Relaxed crystal structures

Sn(OH)Br (R3m), relaxed in r2SCAN+rVV10:
{"group": "R3m", "cell": {"a": 4.095, "c": 16.348}, "sites": [["Sn", "3a", 0, 0, 0], ["O", "3a", 0, 0, 0.3639], ["H", "3a", 0, 0, 0.4236], ["Br", "3a", 0, 0, 0.1664]]}

Sn(OH)Br (Pnma), relaxed in r2SCAN+rVV10:
{"group": "Pnma", "cell": {"a": 7.594, "b": 3.921, "c": 9.921}, "sites": [["Sn", "4c", 0.1809, 0.25, 0.0828], ["O", "4c", 0.8934, 0.25, 0.0457], ["H", "4c", 0.8201, 0.25, 0.1258], ["Br", "4c", 0.4341, 0.25, 0.8013]]}

Sn(OH)Br (P212121), relaxed in r2SCAN+rVV10:
{"group": "P2_12_12_1", "cell": {"a": 7.585, "b": 3.956, "c": 9.897}, "sites": [["Sn", "4a", 0.1797, 0.3, 0.3343], ["O", "4a", 0.893, 0.2632, 0.2953], ["H", "4a", 0.8178, 0.2737, 0.3744], ["Br", "4a", 0.4365, 0.2526, 0.0529]]}

Sn(OH)Br (I-4), relaxed in r2SCAN+rVV10:
{"group": "I-4", "cell": {"a": 8.522, "c": 8.702}, "sites": [["Sn", "8g", 0.211, 0.0898, 0.13], ["O", "8g", 0.1461, 0.0493, 0.8896], ["H", "8g", 0.2262, 0.0737, 0.8126], ["Br", "8g", 0.2933, 0.087, 0.5491]]}

Sn(OH)Br (P42/nmc), relaxed in r2SCAN+rVV10:
{"group": "P4_2/nmc", "origin": 2, "cell": {"a": 10.899, "c": 6.033}, "sites": [["Sn", "8f", 0.0767, 0.9233, 0.25], ["O", "8g", 0.25, 0.6015, 0.0937], ["H", "8g", 0.25, 0.5882, 0.9339], ["Br", "8g", 0.25, 0.0134, 0.5857]]}

Sn(OH)Br (P21/m), relaxed in r2SCAN+rVV10:
{"group": "P2_1/m", "cell": {"a": 6.139, "b": 3.925, "c": 6.608, "beta": 88.07}, "sites": [["Sn", "2e", 1.0411, 0.25, 0.7617], ["O", "2e", 0.1236, 0.25, 0.0758], ["H", "2e", 0.2805, 0.25, 0.0961], ["Br", "2e", 0.3879, 0.75, 0.7362]]}

Sn(OH)Br (P21/c), relaxed in r2SCAN+rVV10:
{"group": "P2_1/c", "cell": {"a": 7.862, "b": 7.65, "c": 6.149, "beta": 70.82}, "sites": [["Sn", "4e", 0.234, 0.0367, 0.9139], ["O", "4e", 0.9757, 0.1564, 0.0035], ["H", "4e", 0.9547, 0.2814, 0.0072], ["Br", "4e", 0.2667, 0.022, 0.4477]]}

Sn(OH)Br (P3), relaxed in r2SCAN+rVV10:
{"group": "P3", "cell": {"a": 7.002, "c": 5.432}, "sites": [["Sn", "3d", 0.3434, 0.0694, 0], ["O", "3d", 0.2123, 0.273, 0.142], ["H", "3d", 0.2703, 0.3561, 0.2945], ["Br", "1a", 0, 0, 0.6588], ["Br", "1b", "1/3", "2/3", 0.5763], ["Br", "1c", "2/3", "1/3", 0.4434]]}

Sn2OBr2·H2O (P42), relaxed in r2SCAN+rVV10:
{"group": "P4_2", "cell": {"a": 7.501, "c": 5.765}, "sites": [["Sn", "4d", 0.2047, 0.1048, 0], ["O", "2a", 0, 0, 0.259], ["O", "2c", 0.5, 0, 0.5548], ["H", "4d", 0.5244, 0.8994, 0.4545], ["Br", "4d", 0.3467, 0.7668, 0.0252]]}

Sn(OH)Br (P31), relaxed in r2SCAN+rVV10:
{"group": "P3_1", "cell": {"a": 6.603, "c": 7.426}, "sites": [["Sn", "3a", 0.3067, 0.1431, 0.167], ["O", "3a", 0.1406, 0.0115, 0.9143], ["H", "3a", 0.2017, 0.1269, 0.817], ["Br", "3a", 0.0967, 0.6925, 0.2639]]}

Sn(OH)Br (R-3), relaxed in r2SCAN+rVV10:
{"group": "R-3", "cell": {"a": 14.45, "c": 9.449}, "sites": [["Sn", "18f", 0.1246, 0.9096, 0.1372], ["O", "18f", 0.1695, 0.1255, 0.0824], ["H", "18f", 0.227, 0.1477, 0.1515], ["Br", "18f", 0.3893, 0.1195, 0.9513]]}

Sn(OH)Br (Pbam), relaxed in r2SCAN+rVV10:
{"group": "Pbam", "cell": {"a": 7.625, "b": 19.648, "c": 3.931}, "sites": [["Sn", "4g", 0.6406, 0.0802, 0], ["O", "4g", 0.9237, 0.1032, 0], ["H", "4g", 0.0022, 0.0643, 0], ["Br", "4h", 0.7585, 0.9721, 0.5], ["Sn", "4h", 0.9918, 0.169, 0.5], ["O", "4h", 0.7073, 0.1465, 0.5], ["H", "4h", 0.6297, 0.1856, 0.5], ["Br", "4g", 0.8758, 0.2784, 0]]}

Sn(OH)Br (P42/nmc), relaxed in r2SCAN+rVV10:
{"group": "P4_2/nmc", "origin": 2, "cell": {"a": 9.495, "c": 7.583}, "sites": [["Sn", "8g", 0.25, 0.5501, 0.0865], ["O", "8g", 0.25, 0.6161, 0.3859], ["H", "8g", 0.25, 0.5384, 0.4689], ["Br", "8f", 0.5476, 0.4524, 0.25]]}

Sn(OH)Br (P-421c), no spin, relaxed in r2SCAN+rVV10:
{"group": "P-42_1c", "cell": {"a": 8.828, "c": 7.894}, "sites": [["Sn", "8e", 0.2188, 0.0414, 0.854], ["O", "8e", 0.1417, 0.0446, 0.1253], ["H", "8e", 0.2216, 0.05, 0.2099], ["Br", "8e", 0.2009, 0.4052, 0.0216]]}

Sn(OH)Br (P-421c), relaxed in r2SCAN+rVV10:
{"group": "P-42_1c", "cell": {"a": 8.827, "c": 7.894}, "sites": [["Sn", "8e", 0.2188, 0.0414, 0.854], ["O", "8e", 0.1417, 0.0446, 0.1253], ["H", "8e", 0.2216, 0.05, 0.2099], ["Br", "8e", 0.2009, 0.4052, 0.0216]]}

Sn(OH)Br (P21/c), relaxed in r2SCAN+rVV10:
{"group": "P2_1/c", "cell": {"a": 11.702, "b": 12.049, "c": 9.412, "beta": 110.05}, "sites": [["Sn", "4e", 0.0625, 0.1507, 0.2246], ["Sn", "4e", 0.223, 0.0965, 0.8375], ["Sn", "4e", 0.2574, 0.7068, 0.2807], ["Sn", "4e", 0.3922, 0.1567, 0.38], ["O", "4e", 0.1032, 0.1881, 0.6489], ["O", "4e", 0.2271, 0.2338, 0.4225], ["O", "4e", 0.2311, 0.1038, 0.1985], ["O", "4e", 0.352, 0.187, 0.7627], ["H", "4e", 0.0288, 0.1494, 0.5908], ["H", "4e", 0.221, 0.2255, 0.5227], ["H", "4e", 0.2352, 0.0257, 0.174], ["H", "4e", 0.4269, 0.1479, 0.7711], ["Br", "4e", 0.0375, 0.6322, 0.6045], ["Br", "4e", 0.1904, 0.5761, 0.0244], ["Br", "4e", 0.3596, 0.6317, 0.6705], ["Br", "4e", 0.4908, 0.6148, 0.3621]]}
